Relaxed crystal structures

CoFeCrO4 (Imma), relaxed in r2SCAN+U:
{"group": "Imma", "cell": {"a": 5.922, "b": 5.851, "c": 8.415}, "sites": [["Fe", "4e", 0, 0.25, 0.8831], ["Co", "4b", 0, 0, 0.5], ["Cr", "4c", 0.25, 0.25, 0.25], ["O", "8h", 0, 0.48, 0.2495], ["O", "8i", 0.2567, 0.25, 0.0144]]}

Fe3CrO6 (C2), relaxed in r2SCAN+U:
{"group": "C2", "cell": {"a": 5.243, "b": 8.722, "c": 5.33, "beta": 115.6}, "sites": [["Fe", "4c", 0.1574, 0, 0.3446], ["Fe", "2a", 0, 0.3259, 0], ["Cr", "2a", 0, 0.67, 0], ["O", "4c", 0.7509, 0.0018, 0.2555], ["O", "4c", 0.2732, 0.1681, 0.2129], ["O", "4c", 0.2656, 0.8293, 0.2119]]}

MnCr2TcO6 (R3), relaxed in r2SCAN+U:
{"group": "R3", "cell": {"a": 5.114, "c": 13.833}, "sites": [["Cr", "3a", 0, 0, 0.155], ["Tc", "3a", 0, 0, 0.3531], ["Cr", "3a", 0, 0, 0.6611], ["Mn", "3a", 0, 0, 0.8681], ["O", "9b", 0.2808, 0.9712, 0.2553], ["O", "9b", 0.6808, -0.0135, 0.7513]]}

Sr2CrTcO6 (I4/m), relaxed in r2SCAN+U:
{"group": "I4/m", "cell": {"a": 5.509, "c": 7.811}, "sites": [["Sr", "4d", 0, 0.5, 0.25], ["Cr", "2a", 0, 0, 0], ["Tc", "2b", 0, 0, 0.5], ["O", "4e", 0, 0, 0.2508], ["O", "8h", 0.2663, 0.2353, 0]]}

CdFe2CrO6 (P1), relaxed in r2SCAN+U:
{"group": "P1", "cell": {"a": 5.128, "b": 5.149, "c": 5.475, "alpha": 90.83, "beta": 117.22, "gamma": 119.17}, "sites": [["Cd", "1a", 0, 0, 0], ["Fe", "1a", 0.4367, 0.2118, 0.6534], ["Fe", "1a", 0.4514, 0.7243, 0.1867], ["Cr", "1a", 0.0464, 0.5261, 0.5721], ["O", "1a", 0.2404, 0.4421, 0.3841], ["O", "1a", 0.2825, 0.3602, 0.8544], ["O", "1a", 0.4887, 0.9159, 0.8553], ["O", "1a", 0.5743, 0.1213, 0.3815], ["O", "1a", 0.9212, 0.7801, 0.3899], ["O", "1a", 0.9303, 0.5615, 0.8539]]}

Fe2CrTcO6 (P1), relaxed in r2SCAN+U:
{"group": "P1", "cell": {"a": 5.09, "b": 5.108, "c": 5.446, "alpha": 63.14, "beta": 62.29, "gamma": 60.18}, "sites": [["Fe", "1a", 0, 0, 0], ["Fe", "1a", 0.4876, 0.4944, 0.506], ["Cr", "1a", 0.7837, 0.7935, 0.6147], ["Tc", "1a", 0.2802, 0.2891, 0.1161], ["O", "1a", 0.0719, 0.417, 0.8175], ["O", "1a", 0.1827, 0.8953, 0.3408], ["O", "1a", 0.3972, 0.6805, 0.8302], ["O", "1a", 0.5698, 0.1856, 0.3298], ["O", "1a", 0.6689, 0.0854, 0.8224], ["O", "1a", 0.8856, 0.5671, 0.3377]]}

CuFeCrO4 (Imma), relaxed in r2SCAN+U:
{"group": "Imma", "cell": {"a": 5.821, "b": 5.732, "c": 8.74}, "sites": [["Fe", "4e", 0, 0.25, 0.8932], ["Cu", "4b", 0, 0, 0.5], ["Cr", "4c", 0.25, 0.25, 0.25], ["O", "8h", 0, 0.4823, 0.2335], ["O", "8i", 0.2705, 0.25, 0.0208]]}
